Relaxed crystal structures

GeO2 (Pbca), relaxed in r2SCAN+rVV10:
{"group": "Pbca", "cell": {"a": 8.765, "b": 5.284, "c": 4.973}, "sites": [["Ge", "8c", 0.1291, 0.1088, 0.8698], ["O", "8c", 0.0105, 0.1534, 0.1777], ["O", "8c", 0.2339, 0.116, 0.5414]]}

AlGe2AsO8 (C2/c), relaxed in r2SCAN+rVV10:
{"group": "C2/c", "cell": {"a": 8.555, "b": 10.569, "c": 4.734, "beta": 90.21}, "sites": [["Al", "4e", 0, 0.3332, 0.25], ["As", "4e", 0, 0.8225, 0.25], ["Ge", "8f", 0.2509, 0.0792, 0.2552], ["O", "8f", 0.1385, 0.4457, 0.4178], ["O", "8f", 0.1274, 0.9388, 0.4186], ["O", "8f", 0.1137, 0.1938, 0.4273], ["O", "8f", 0.1161, 0.6948, 0.4177]]}

GaGeAsO6 (P312), relaxed in r2SCAN+rVV10:
{"group": "P312", "cell": {"a": 4.771, "c": 4.276}, "sites": [["Ga", "1a", 0, 0, 0], ["Ge", "1d", "1/3", "2/3", 0.5], ["As", "1f", "2/3", "1/3", 0.5], ["O", "6l", 0.3537, 0.0071, 0.2642]]}

AlGeAsO6 (P312), relaxed in r2SCAN+rVV10:
{"group": "P312", "cell": {"a": 4.721, "c": 4.201}, "sites": [["Al", "1a", 0, 0, 0], ["Ge", "1d", "1/3", "2/3", 0.5], ["As", "1f", "2/3", "1/3", 0.5], ["O", "6l", 0.3464, 0.0071, 0.26]]}

Ga2AlGe3As3O18 (P312), relaxed in r2SCAN+rVV10:
{"group": "P312", "cell": {"a": 4.754, "c": 12.752}, "sites": [["Al", "1a", 0, 0, 0], ["Ga", "2g", 0, 0, 0.3318], ["Ge", "2h", "1/3", "2/3", 0.1636], ["Ge", "1d", "1/3", "2/3", 0.5], ["As", "2i", "2/3", "1/3", 0.1639], ["As", "1f", "2/3", "1/3", 0.5], ["O", "6l", 0.345, 0.0073, 0.0854], ["O", "6l", 0.3554, 0.3485, 0.2433], ["O", "6l", 0.3534, 0.0071, 0.4207]]}

Ga2AlGe3As3O18 (P312), relaxed in r2SCAN:
{"group": "P312", "cell": {"a": 4.762, "c": 12.804}, "sites": [["Al", "1a", 0, 0, 0], ["Ga", "2g", 0, 0, 0.3318], ["Ge", "2h", "1/3", "2/3", 0.1635], ["Ge", "1d", "1/3", "2/3", 0.5], ["As", "2i", "2/3", "1/3", 0.1639], ["As", "1f", "2/3", "1/3", 0.5], ["O", "6l", 0.3452, 0.0074, 0.0856], ["O", "6l", 0.3555, 0.3486, 0.243], ["O", "6l", 0.3535, 0.0071, 0.421]]}

Ga2AlGe3As3O18 (P42nm), relaxed in r2SCAN+rVV10:
{"group": "P4_2nm", "cell": {"a": 4.396, "c": 25.756}, "sites": [["Ge", "2a", 0, 0, 0], ["Al", "2a", 0, 0, 0.1093], ["As", "2a", 0, 0, 0.2192], ["Ge", "2a", 0, 0, 0.3317], ["Ga", "2a", 0, 0, 0.443], ["As", "2a", 0, 0, 0.5547], ["Ge", "2a", 0, 0, 0.6647], ["Ga", "2a", 0, 0, 0.7757], ["As", "2a", 0, 0, 0.8875], ["O", "4c", 0.3054, 0.3054, 0.0019], ["O", "4c", 0.3084, 0.3084, 0.1084], ["O", "4c", 0.2975, 0.2975, 0.2184], ["O", "4c", 0.3047, 0.3047, 0.3344], ["O", "4c", 0.3128, 0.3128, 0.4423], ["O", "4c", 0.3003, 0.3003, 0.5547], ["O", "4c", 0.3078, 0.3078, 0.6657], ["O", "4c", 0.3128, 0.3128, 0.7742], ["O", "4c", 0.297, 0.297, 0.8859]]}

Ga2AlGe3As3O18 (P321), relaxed in r2SCAN+rVV10:
{"group": "P321", "cell": {"a": 8.168, "c": 4.194}, "sites": [["Al", "1a", 0, 0, 0], ["Ga", "2d", "1/3", "2/3", 0.505], ["As", "3e", 0.3504, 0, 0], ["Ge", "3f", 0.6906, 0, 0.5], ["O", "6g", 0.1227, 0.8994, 0.7681], ["O", "6g", 0.4397, 0.5437, 0.754], ["O", "6g", 0.2236, 0.7864, 0.2575]]}

AlGeAsO6 (P321), relaxed in r2SCAN+rVV10:
{"group": "P321", "cell": {"a": 8.081, "c": 4.175}, "sites": [["Al", "1a", 0, 0, 0], ["Al", "2d", "1/3", "2/3", 0.5061], ["As", "3e", 0.3527, 0, 0], ["Ge", "3f", 0.6891, 0, 0.5], ["O", "6g", 0.1236, 0.8994, 0.7684], ["O", "6g", 0.4364, 0.5462, 0.7511], ["O", "6g", 0.2279, 0.7842, 0.2628]]}
